Relaxed structures: Ta3Ti on amorphous HfO2

The learned potential PET-MAD made the oxide and the electrode by melting and quenching. DFT then relaxed the atoms toward forces of 0.1 eV/Å.

A periodic stack of oxide and electrode (Hf42O84Ta50Ti17), relaxed in r2SCAN:
193
Lattice="10.5 0 0 0 10.5 0 0 0 26.056" pbc="T T T"
O 9.683 7.181 0.022
Hf 1.897 1.476 0.336
O 7.779 5.354 0.329
Hf 6.243 3.932 0.547
O 10.41 2.287 0.616
Hf 8.709 1.032 0.682
Hf 0.479 8.497 1.038
O 6.848 0.399 1.109
O 1.696 10.205 1.228
O 10.028 4.767 1.537
O 7.504 7.692 1.512
O 2.295 5.409 1.583
O 9.438 9.769 1.553
O 4.501 10.039 1.617
O 5.568 2.644 1.967
O 1.844 2.295 2.244
O 6.36 5.028 2.314
Hf 8.363 5.853 2.299
O 1.929 7.94 2.319
Hf 10.429 3.108 2.599
O 10.037 7.248 2.636
O 8.709 1.961 2.664
Hf 5.787 0.67 2.865
Hf 2.971 9.599 2.952
Hf 8.325 8.759 3.115
Hf 1.304 6.129 3.231
O 3.948 0.925 3.673
Hf 5.554 3.798 3.743
O 9.003 4.407 3.71
O 4.247 8.511 3.927
O 6.869 9.857 3.932
O 1.273 4.12 3.985
O 7.811 6.954 3.957
Hf 2.395 2.079 4.175
O 1.639 0.087 4.279
O 6.401 2.059 4.28
O 10.449 2.183 4.611
O 3.818 3.521 4.627
Hf 8.241 2.705 4.712
O 2.414 6.729 4.715
O 9.266 9.379 4.786
O 6.941 4.414 5.034
O 10.418 5.98 5.289
Hf 4.28 7.365 5.534
Hf 10.478 0.203 5.566
Hf 8.402 5.829 5.583
O 8.411 1.081 5.933
Hf 0.541 3.828 6.08
O 2.063 2.304 6.255
Hf 7.455 9.613 6.318
O 9.028 3.827 6.413
O 4.881 5.564 6.372
O 7.965 7.643 6.431
O 5.557 8.713 6.508
Hf 1.096 7.068 6.585
O 2.103 5.057 6.724
O 0.806 9.183 6.697
Hf 3.699 3.665 6.802
O 3.018 7.867 6.888
O 5.602 3.042 6.984
Ti 6.155 4.865 7.781
Ta 8.968 1.653 7.912
Ti 1.27 1.576 8.169
Ti 2.368 8.964 8.324
Ta 9.06 4.834 8.447
Ta 8.247 7.415 8.439
Ta 10.022 9.557 8.414
Ta 5.629 1.91 8.62
Ta 5.387 8.565 8.554
Ti 2.091 5.035 8.711
Ta 0.395 6.902 9.522
Ta 7.241 10.212 9.503
Ta 3.046 2.604 9.691
Ta 4.054 0.014 10.115
Ta 7.581 3.255 10.069
Ta 0.172 3.385 10.068
Ta 4.8 4.334 10.311
Ta 6.569 6.383 10.339
Ta 3.387 7.555 10.356
Ta 1.284 9.833 10.512
Ta 9.461 0.858 10.625
Ta 8.982 8.518 11.135
Ta 2.126 4.972 11.378
Ti 6 1.647 11.503
Ta 9.192 5.494 11.559
Ta 5.587 8.973 11.693
Ti 1.75 1.828 11.981
Ta 1.041 7.455 12.174
Ta 6.547 4.287 12.498
Ti 4.479 6.339 12.46
Ta 9.159 2.39 12.905
Ta 2.83 9.485 12.864
Ta 7.1 7.108 13.082
Ta 0.017 10.206 13.051
Ta 7.576 10.136 13.231
Ta 3.783 3.569 13.277
Ta 0.624 4.276 13.529
Ta 4.629 0.837 13.773
Ta 9.646 7.569 14.085
Ta 2.406 6.292 14.178
Ta 8.414 4.954 14.369
Ta 4.779 8.318 14.524
Ti 1.814 1.521 14.669
Ta 7.001 2.355 14.67
Ta 5.329 5.371 15.104
Ta 1.234 8.955 15.245
Ta 9.068 10.4 15.539
Ta 9.89 2.787 15.695
Ti 7.554 7.529 15.868
Ta 6.242 10.352 15.906
Ta 2.258 4.088 15.954
Ta 4.641 2.519 16.065
Ta 10.328 5.678 16.244
Ti 3.487 10.276 16.215
Ta 2.807 6.871 16.587
Ta 7.682 4.279 16.93
Ti 10.044 8.213 17.338
Ta 5.157 8.023 17.376
Ti 7.93 1.642 17.676
Ta 4.573 4.793 17.703
Ta 0.187 0.424 17.853
Ti 2.661 2.368 17.966
Ta 7.588 9.505 18.122
Ti 2.235 8.883 18.21
Ti 10.175 3.387 18.306
Ti 4.775 0.206 18.459
O 6.417 4.8 18.592
Ti 1.84 5.442 18.698
Hf 7.674 6.628 18.755
O 9.015 8.147 19.145
O 5.765 7.279 19.251
O 3.639 1.836 19.653
O 7.331 1.842 19.658
O 6.458 9.937 19.879
O 0.173 0.142 19.984
Hf 7.527 3.889 20.069
O 2.023 8.905 20.112
O 9.584 3.348 20.208
O 0.297 6.469 20.222
Hf 2.23 0.461 20.367
Hf 0.039 8.448 20.528
O 2.681 5.397 20.595
O 4.172 10.245 20.649
Hf 8.921 0.904 20.652
O 5.57 3.386 20.706
Hf 5.094 8.439 20.735
Hf 5.623 1.249 20.896
Hf 3.571 3.528 20.905
O 7.69 5.844 20.869
Hf 0.454 4.639 21.001
O 8.896 9.503 21.508
O 1.632 2.998 21.654
O 5.216 6.541 22.143
O 7.213 0.991 22.204
O 7.809 3.647 22.17
O 1.785 0.408 22.331
O 9.689 1.516 22.372
O 4.247 1.894 22.352
O 3.442 8.225 22.402
Hf 2.992 6.157 22.451
O 6.107 8.957 22.451
O 0.7 8.29 22.581
Hf 6.989 5.398 22.821
O 1.034 5.682 22.752
O 3.77 4.364 22.858
Hf 7.822 9.723 23.217
Hf 0.853 2.054 23.319
Hf 7.837 2.337 23.739
Hf 2.062 9.425 23.659
Hf 4.987 7.885 23.871
O 8.757 8.148 23.92
O 8.753 5.646 24.008
Hf 10.482 6.989 24.044
O 6.308 3.833 24.119
Hf 4.411 2.779 24.154
O 9.784 3.099 24.166
O 5.977 1.415 24.544
O 6.268 6.463 24.505
O 3.37 6.553 24.519
O 8.511 0.507 24.732
O 1.18 0.561 24.715
O 3.879 9.43 24.684
O 2.184 3.125 24.815
O 6.465 8.983 25.029
O 1.177 8.321 25.148
O 0.722 5.38 25.219
Hf 9.521 4.418 25.623
Hf 7.73 7.354 25.59
Hf 2.626 5.091 25.743
Hf 5.236 0.008 25.826
O 3.802 1.455 25.756
O 4.433 4.17 25.858
O 7.898 2.848 25.972

A periodic stack of oxide and electrode (Hf42O84Ta50Ti17), relaxed in r2SCAN:
193
Lattice="10.5 0 0 0 10.5 0 0 0 25.8895" pbc="T T T"
O 9.953 0.342 0.039
Hf 3.179 2.083 0.061
O 6.479 4.962 0.34
O 8.673 3.398 0.445
O 3.969 4.078 0.384
O 1.797 6.007 0.4
O 4.627 8.734 0.727
Hf 6.74 2.876 0.837
Hf 5.69 10.442 0.907
O 9.88 5.601 1.019
Hf 6.123 7.019 1.11
O 1.902 8.565 1.134
O 9.868 8.463 1.206
O 2.339 0.746 1.333
O 4.92 1.926 1.435
O 7.225 8.979 1.357
O 4.073 6.562 1.479
Hf 0.035 3.681 1.577
Hf 0.557 10.186 1.626
O 2.082 3.16 1.769
Hf 0.601 7.027 2.004
O 7.204 1.312 2.28
O 10.488 1.714 2.303
Hf 3.205 4.865 2.28
O 7.642 6.286 2.386
O 6.446 3.67 2.81
Hf 3.947 8.502 2.815
O 4.999 10.293 2.78
O 1.075 5.072 2.949
O 5.759 7.73 2.983
O 9.278 10.042 3.183
Hf 2.224 1.703 3.315
Hf 7.871 8.28 3.315
O 9.21 3.649 3.397
O 2.093 7.526 3.395
Hf 8.767 1.534 3.516
Hf 5.436 1.786 3.501
O 1.4 10.273 3.524
O 3.853 3.273 3.606
O 9.814 7.619 3.909
Hf 7.514 4.953 4.02
O 3.901 5.752 3.977
O 3.724 0.95 4.423
O 7.039 1.642 4.807
O 1.152 2.462 4.814
O 7.059 9.359 4.834
Hf 0.355 4.271 4.921
O 7.367 6.856 4.903
O 4.112 8.549 4.864
Hf 0.068 9.576 4.923
O 9.551 0.906 5.34
Hf 2.752 7.088 5.329
O 9.04 5.001 5.528
O 6.254 4.261 5.594
Hf 4.221 4.434 5.564
O 2.082 5.103 5.645
O 0.923 7.95 5.917
Hf 5.873 8.064 6.027
Hf 9.311 6.99 6.245
Hf 7.658 0.343 6.283
O 4.552 6.4 6.345
O 1.533 10.474 6.287
Hf 3.548 0.586 6.419
O 3.976 2.587 6.402
O 9.091 9.132 6.375
O 5.468 10.147 6.676
Ti 0.358 1.717 6.87
O 7.556 7.362 7.341
Ta 6.732 3.646 7.638
Ti 9.452 4.217 7.574
Ti 1.602 4.972 7.63
Ta 1.755 8.703 7.764
Ta 3.537 3.194 8.344
Ta 3.903 6.672 8.315
Ti 8.672 8.88 8.403
Ta 4.667 9.46 8.537
Ta 8.934 1.474 8.766
Ta 7.823 6.005 8.863
Ta 0.329 6.789 9.236
Ti 2.628 0.609 9.388
Ta 5.895 1.597 9.357
Ta 0.902 3.007 9.638
Ta 5.396 4.608 10.039
Ta 6.165 7.96 10.128
Ta 0.137 9.797 10.092
Ta 7.995 3.444 10.226
Ta 2.782 8.493 10.364
Ta 2.532 5.204 10.591
Ta 7.828 10.425 10.831
Ta 8.863 7.684 11.002
Ta 3.664 2.466 11.104
Ti 10.019 5.055 11.312
Ti 4.786 10.303 11.398
Ta 9.849 1.746 11.788
Ta 4.468 6.806 11.906
Ti 7.104 5.698 12.04
Ti 6.307 2.267 12.074
Ti 1.043 7.415 12.09
Ta 1.9 0.24 12.192
Ta 1.551 3.612 12.642
Ta 6.803 8.707 12.836
Ta 9.725 9.569 12.935
Ti 4.699 4.348 13.032
Ta 8.51 3.707 13.448
Ta 3.527 8.727 13.613
Ta 4.13 1.333 13.677
Ta 9.211 6.72 13.765
Ti 7.732 0.774 13.909
Ta 2.639 6.06 14.231
Ti 0.512 1.431 14.287
Ta 5.77 6.836 14.579
Ta 0.961 8.347 14.824
Ta 2.952 3.357 14.977
Ta 6.16 2.925 15.119
Ta 0.194 4.597 15.057
Ta 5.382 9.856 15.342
Ta 8.176 8.776 15.418
Ta 2.64 0.102 15.723
Ta 8.882 2.465 15.854
Ta 7.89 5.361 15.99
Ta 4.801 5.12 16.383
Ta 3.578 7.793 16.388
Ta 10.312 10.295 16.542
Ti 1.063 2.344 16.697
Ta 10.236 6.987 16.949
Ta 7.094 0.547 17.02
Ta 4.188 2.142 17.137
Ti 2.231 4.841 17.159
Ta 6.316 7.928 17.229
Ta 7.024 3.416 17.911
Ta 9.879 4.2 17.852
O 1.244 6.22 18.22
Ti 4.55 10.009 18.157
Ti 8.762 9.132 18.417
Ta 9.329 1.566 18.468
O 3.65 1.278 19.036
Hf 8.15 6.048 19.214
O 7.27 7.898 19.33
Hf 1.766 2.138 19.43
O 6.653 4.627 19.524
O 2.153 4.026 19.983
O 9.945 4.824 19.996
O 5.024 9.797 20.075
O 10.37 1.745 20.232
Hf 1.206 5.96 20.189
O 8.919 9.883 20.643
Hf 4.767 1.221 20.783
Hf 6.831 9.237 20.825
O 4.969 3.191 21.103
O 3.002 6.187 21.065
O 7.995 5.882 21.334
O 2.722 1.801 21.452
Hf 6.487 4.551 21.55
O 0.062 7.049 21.48
Hf 8.9 1.4 21.647
O 6.777 0.717 21.661
O 2.235 9.021 21.651
O 7.964 3.264 21.77
Hf 3.171 4.049 21.822
Hf 9.579 4.68 22.078
O 5.407 8.018 22.119
Hf 9.951 8.791 22.224
O 1.197 4.739 22.308
O 7.946 8.323 22.31
Hf 3.424 7.641 22.393
O 4.786 5.181 22.596
O 0.322 0.212 22.677
O 4.525 0.511 22.677
O 10.079 2.798 22.823
Hf 2.52 0.115 22.902
O 8.479 0.845 23.604
Hf 6.678 7.468 23.632
O 7.077 5.388 23.705
Hf 6.271 0.881 23.875
O 3.089 3.723 23.918
O 2.606 6.492 23.91
O 9.873 5.334 24.042
O 3.1 8.967 24.074
O 9.74 8.595 24.163
Hf 10.416 1.544 24.332
Hf 1.4 4.933 24.431
O 1.921 1.177 24.505
O 6.039 2.912 24.52
O 6.672 9.378 24.497
Hf 5.045 4.686 24.605
O 5.071 6.818 24.908
O 4.569 0.743 25.212
O 0.707 3.252 25.477
Hf 8.46 5.326 25.505
O 7.754 7.24 25.492
Hf 3.12 7.616 25.642
Hf 8.571 9.338 25.584
O 7.161 0.966 25.783

A periodic stack of oxide and electrode (Hf42O84Ta50Ti17), relaxed in r2SCAN:
193
Lattice="10.5 0 0 0 10.5 0 0 0 25.9149" pbc="T T T"
Hf 1.397 0.306 0.025
O 5.811 3.999 0.111
O 4.84 9.493 0.132
O 9.589 7.633 0.494
O 8.023 1.564 0.619
O 8.042 5.638 0.554
Hf 4.735 5.838 0.575
O 7.473 9.231 0.653
O 9.999 10.27 0.677
Hf 7.919 3.663 0.859
O 3.193 7.277 0.854
Hf 0.998 7.229 1.079
Hf 3.974 2.96 1.192
O 5.477 1.554 1.289
O 9.869 3.389 1.474
Hf 7.771 7.436 1.558
O 2.648 9.905 1.57
O 5.73 7.311 1.682
O 2.027 3.626 1.805
O 1.033 1.159 2.032
Hf 9.47 1.24 2.049
Hf 4.305 8.815 2.052
O 4.498 4.726 2.233
O 0.371 5.89 2.531
O 7.217 3.281 2.676
O 0.826 8.279 2.85
O 7.754 0.54 3.037
O 8.713 8.256 3.091
O 4.064 2.417 3.202
O 4.964 10.296 3.183
Hf 6.008 1.624 3.318
Hf 0.679 3.95 3.334
Hf 1.56 10.114 3.295
O 7.599 5.971 3.688
O 9.474 2.654 3.791
O 10.157 0.081 3.925
O 3.366 8.384 3.879
Hf 4.223 4.22 4.189
Hf 10.086 7.013 4.182
O 2.394 5.092 4.37
Hf 8.038 4.104 4.467
Hf 7.958 9.629 4.461
O 9.917 5.035 4.672
O 4.877 6.069 4.688
O 6.221 8.636 4.703
O 1.217 2.55 4.838
O 6.047 3.241 4.808
O 2.613 0.177 4.954
O 6.199 0.653 5.206
Hf 4.526 9.822 5.234
Hf 2.999 6.87 5.27
Hf 6.675 6.797 5.366
Hf 9.906 1.52 5.458
O 1.06 7.479 5.581
O 8.62 7.813 5.567
O 8.293 2.595 6.123
O 3.854 3.25 6.067
O 8.787 10.382 6.08
O 7.438 5.094 6.179
Hf 2.442 1.803 6.3
O 4.152 8.191 6.427
Hf 5.797 2.187 6.67
O 4.285 0.713 6.879
O 0.383 1.919 7.234
Ta 8.932 8.8 7.538
Ta 0.97 7.951 7.71
Ta 3.904 4.316 7.993
Ta 6.683 5.104 8.027
Ta 8.646 2.865 8.124
Ti 4.486 7.221 8.123
Ta 0.23 0.353 8.719
Ta 3.521 1.387 8.917
Ta 1.023 3.337 8.905
Ti 9.897 5.635 8.95
Ti 5.446 9.768 9.203
Ti 8.011 0.296 9.477
Ta 6.107 2.775 9.633
Ta 7.071 7.475 9.622
Ta 2.214 6.198 9.653
Ta 2.406 9.355 9.822
Ta 9.843 8.16 9.941
Ta 5.078 5.526 10.301
Ta 3.308 3.563 10.611
Ta 9.406 2.484 10.679
Ta 7.854 4.844 10.699
Ta 1.492 1.418 10.937
Ta 4.587 0.787 11.318
Ta 4.319 8.148 11.289
Ta 0.594 4.631 11.667
Ta 7.108 9.362 11.682
Ti 9.92 10.176 11.783
Ti 1.364 7.764 11.955
Ta 7.38 1.518 12.344
Ta 9.048 7.206 12.297
Ta 5.677 3.646 12.572
Ta 6.288 6.517 12.557
Ta 3.309 5.469 12.816
Ta 2.86 2.564 12.97
Ti 2.531 10.22 12.987
Ta 8.55 4.597 13.29
Ta 10.195 1.882 13.397
Ti 5.757 8.724 14.015
Ta 3.136 7.889 14.091
Ta 5.123 0.927 14.18
Ti 0.386 6.496 14.207
Ti 8.341 10.302 14.332
Ta 1.077 3.962 14.559
Ta 0.535 9.315 14.896
Ti 8.193 7.325 15.02
Ta 7.198 2.411 15.216
Ta 4.112 3.407 15.2
Ta 6.175 5.299 15.167
Ta 2.213 1.349 15.303
Ta 8.981 4.382 15.903
Ta 2.706 5.843 15.881
Ta 3.802 9.759 16.08
Ta 9.96 1.652 16.201
Ta 6.628 9.899 16.346
Ti 5.024 7.463 16.476
Ta 10.433 6.239 17.05
Ta 1.824 3.437 17.176
Ti 1.884 8.085 17.224
Ti 5.047 1.721 17.427
Ta 1.155 0.093 17.494
Ti 7.471 6.491 17.477
Ta 4.617 4.717 17.553
Ti 9.229 8.892 17.573
Ta 7.954 1.273 18.011
Ta 7.094 3.837 18.144
Ta 9.896 3.898 18.469
Ti 6.147 8.902 18.752
O 2.459 7.73 19.018
O 7.809 8.007 19.138
O 4.486 1.823 19.358
O 1.744 0.301 19.496
O 3.999 5.165 19.477
Hf 2.038 5.809 19.481
O 1.31 3.654 19.622
Hf 2.573 2.019 19.803
Hf 9.238 6.588 19.845
Hf 0.985 8.893 19.935
O 8.129 1.144 20.112
Hf 5.73 5.999 20.074
O 6.681 3.858 20.207
O 5.107 7.941 20.227
O 6.095 10.194 20.351
Hf 6.189 1.759 20.547
O 9.645 4.535 20.501
O 0.555 6.936 20.609
Hf 8.402 9.653 20.602
O 7.553 6.154 21.19
O 2.267 5.225 21.539
O 2.446 9.15 21.516
Hf 4.439 9.448 21.457
O 10.263 9.548 21.528
O 2.094 2.23 21.839
O 4.462 0.98 21.894
Hf 8.141 4.229 21.867
Hf 0.764 3.874 21.953
O 7.538 8.616 22.033
O 4.932 6.033 22.056
O 6.964 2.58 22.38
O 9.682 2.552 22.368
O 9.771 5.053 23
Hf 6.482 7.195 22.972
Hf 1.04 8.946 23.087
Hf 3.321 5.491 23.221
O 4.977 8.754 23.197
O 4.329 3.631 23.254
Hf 3.396 1.775 23.441
O 7.137 5.187 23.487
O 2.429 7.323 23.52
O 1.75 3.992 23.754
O 10.052 7.768 23.809
O 2.691 10.334 24.034
Hf 9.245 1.678 24.064
Hf 6.127 3.394 24.055
O 10.476 10.397 24.103
O 7.844 0.183 24.312
O 5.343 1.545 24.484
Hf 9.192 6.089 24.615
O 4.797 6.657 24.609
O 7.665 7.526 24.588
O 8.204 3.295 24.735
Hf 3.584 8.434 24.806
Hf 9.027 9.153 25.073
O 0.299 2.097 25.243
O 1.51 8.726 25.475
O 2.809 2.002 25.632
O 3.257 4.663 25.73
O 0.455 5.617 25.675
Hf 6.389 0.363 25.831
Hf 1.299 3.788 25.802

A periodic stack of oxide and electrode (Hf42O84Ta50Ti17), relaxed in r2SCAN:
193
Lattice="10.5 0 0 0 10.5 0 0 0 25.6223" pbc="T T T"
Hf 3.454 9.321 -0.002
Hf 5.805 1.752 0.152
Hf 5.749 6.756 0.195
Hf 8.599 9.486 0.172
O 2.033 0.457 0.555
O 10.102 8.164 0.66
O 7.031 8.414 0.879
O 4.576 0.266 0.965
O 1.69 5.552 1.081
O 7.15 5.57 1.121
O 7.221 0.521 1.186
O 2.1 8.148 1.233
O 4.319 5.573 1.339
O 10.367 2.365 1.434
O 9.601 4.905 1.517
O 4.595 8.102 1.508
O 2.953 3.117 1.615
O 5.804 2.767 1.845
O 9.435 10.229 2.045
Hf 0.868 3.999 2.247
Hf 2.865 1.05 2.38
Hf 6.032 9.577 2.42
Hf 8.435 1.495 2.556
Hf 3.164 6.902 2.64
Hf 0.209 8.686 2.587
Hf 4.672 4.022 2.869
Hf 8.096 5.534 2.92
O 1.452 10.306 3.092
O 8.24 3.491 3.236
O 9.188 7.333 3.161
O 4.256 10.316 3.376
O 2.809 4.988 3.47
O 5.966 5.392 3.504
O 1.588 2.263 3.609
O 7.06 0.444 3.665
O 1.448 7.391 3.682
O 6.693 8.291 3.961
O 0.184 4.476 4.065
O 4.113 7.526 4.275
O 4.075 2.93 4.446
O 9.191 1.476 4.502
O 10.244 9.245 4.696
Hf 0.624 0.686 4.826
O 7.968 5.81 4.985
Hf 8.512 8.058 5.037
Hf 2.143 3.75 5.071
Hf 9.116 3.58 5.2
Hf 5.855 6.581 5.286
Hf 4.036 9.512 5.297
O 2.397 0.254 5.576
Hf 7.396 0.844 5.711
O 7.107 2.906 5.716
Hf 1.153 7.264 5.677
O 5.361 0.595 5.905
O 0.484 2.676 5.915
O 1.796 5.483 6.138
O 5.088 4.965 6.202
O 9.801 7.051 6.298
Hf 5.064 2.925 6.384
O 2.613 8.353 6.436
O 5.226 8.285 6.477
O 7.978 9.539 6.462
O 2.965 3.303 6.864
Ti 2.198 10.116 7.495
Ta 8.46 6.086 7.564
Ta 7.855 3.258 7.797
Ta 10.416 2.563 7.921
Ta 6.729 8.292 7.901
Ta 4.974 0.286 7.978
Ti 2.056 4.926 8.113
Ta 3.776 7.525 8.113
Ta 5.66 5.422 8.224
Ta 8.647 0.19 8.396
Ta 3.07 2.107 8.54
Ti 5.861 2.351 9.27
Ta 0.428 8.173 9.403
Ta 0.809 0.614 9.655
Ta 3.389 9.322 9.849
Ta 9.892 5.139 9.887
Ta 8.115 7.458 10.073
Ta 8.767 2.194 10.386
Ta 1.528 3.326 10.419
Ta 7.08 4.709 10.438
Ta 2.344 6.475 10.444
Ti 4.174 4.251 10.499
Ta 6.273 10.119 10.575
Ta 5.351 7.067 10.858
Ta 9.173 9.875 11.04
Ta 3.46 1.128 11.248
Ta 5.933 2.336 11.932
Ta 1.451 9.549 11.882
Ta 10.377 7.294 12.05
Ta 0.294 1.718 12.425
Ta 0.459 4.654 12.544
Ti 3.923 8.757 12.584
Ta 7.879 6.42 12.742
Ta 8.345 3.75 12.824
Ti 5.622 4.898 12.851
Ta 7.961 1.018 12.984
Ti 6.963 8.93 13.001
Ti 2.887 5.925 13.134
Ta 3.43 2.981 13.212
Ta 9.806 9.604 13.798
Ta 4.938 0.445 13.938
Ta 1.936 0.75 14.345
Ta 5.236 7.091 14.304
Ta 1.634 8.242 14.466
Ta 10.068 5.98 14.827
Ti 6.381 2.583 14.903
Ta 9.534 2.522 15.051
Ta 1.57 3.853 15.06
Ta 4.322 4.683 15.305
Ta 7.293 4.973 15.352
Ta 7.926 7.826 15.492
Ta 7.636 0.156 15.571
Ta 3.639 2.064 16.139
Ti 2.8 6.751 16.093
Ta 5.268 9.086 16.161
Ta 10.338 10.376 16.243
Ti 0.018 7.83 16.848
Ti 2.686 9.939 16.817
Ta 0.897 2.02 17.227
Ta 10.301 4.467 17.288
Ti 5.329 6.528 17.339
Ta 5.715 0.936 17.497
Ti 8.239 6.054 17.517
Ta 5.685 3.714 17.649
Ti 2.812 4.216 17.634
Ti 8.282 2.327 17.676
Ti 7.729 9.433 18.033
O 0.57 7.83 18.676
Hf 0.566 9.876 18.938
O 2.727 9.851 18.9
Hf 4.683 9.096 19.127
Hf 3.123 1.549 19.159
O 10.387 5.281 19.357
O 7.725 5.966 19.352
O 5.039 6.999 19.364
O 0.955 1.452 19.469
O 3.031 3.576 19.525
O 9.091 10.046 19.469
O 4.996 0.696 19.586
O 8.23 2.46 19.676
O 5.762 3.885 19.737
O 6.789 8.906 19.866
Hf 4.037 5.235 20.107
Hf 8.796 4.327 20.186
Hf 6.365 2.073 20.38
Hf 0.638 6.915 20.449
O 2.452 6.285 20.627
Hf 6.694 6.976 20.673
O 9.01 7.732 21.112
O 1.029 8.966 21.113
Hf 8.354 9.644 21.208
O 2.714 0.961 21.375
Hf 0.643 1.794 21.441
O 10.094 3.509 21.569
O 4.184 9.088 21.63
O 5.251 5.82 21.695
O 6.808 0.417 21.806
O 7.768 5.482 21.833
O 9.413 0.779 22.037
O 7.344 3.023 22.128
O 4.794 3.012 22.218
O 1.937 3.292 22.2
O 0.044 6.119 22.262
O 6.917 8.173 22.412
Hf 2.38 9.631 22.392
Hf 6.124 4.542 22.936
Hf 8.768 6.944 23.048
Hf 5.577 9.573 23.019
Hf 3.274 2.106 23.156
Hf 0.63 4.433 23.24
O 1.283 0.884 23.348
Hf 8.097 1.658 23.397
O 3.84 0.098 23.805
O 8.933 8.7 23.947
O 9.709 3.248 24.228
O 2.103 5.635 24.189
O 2.042 8.538 24.217
O 6.633 0.473 24.281
O 7.341 5.938 24.273
O 4.906 5.287 24.531
O 9.927 5.916 24.613
O 4.987 8.336 24.575
O 1.782 3.146 24.713
O 9.294 0.738 24.927
O 4.293 2.722 24.855
O 7.192 3.09 24.852
Hf 0.579 1.582 25.262
Hf 1.076 7.045 25.337
Hf 8.521 4.652 25.45
Hf 3.252 4.468 25.482
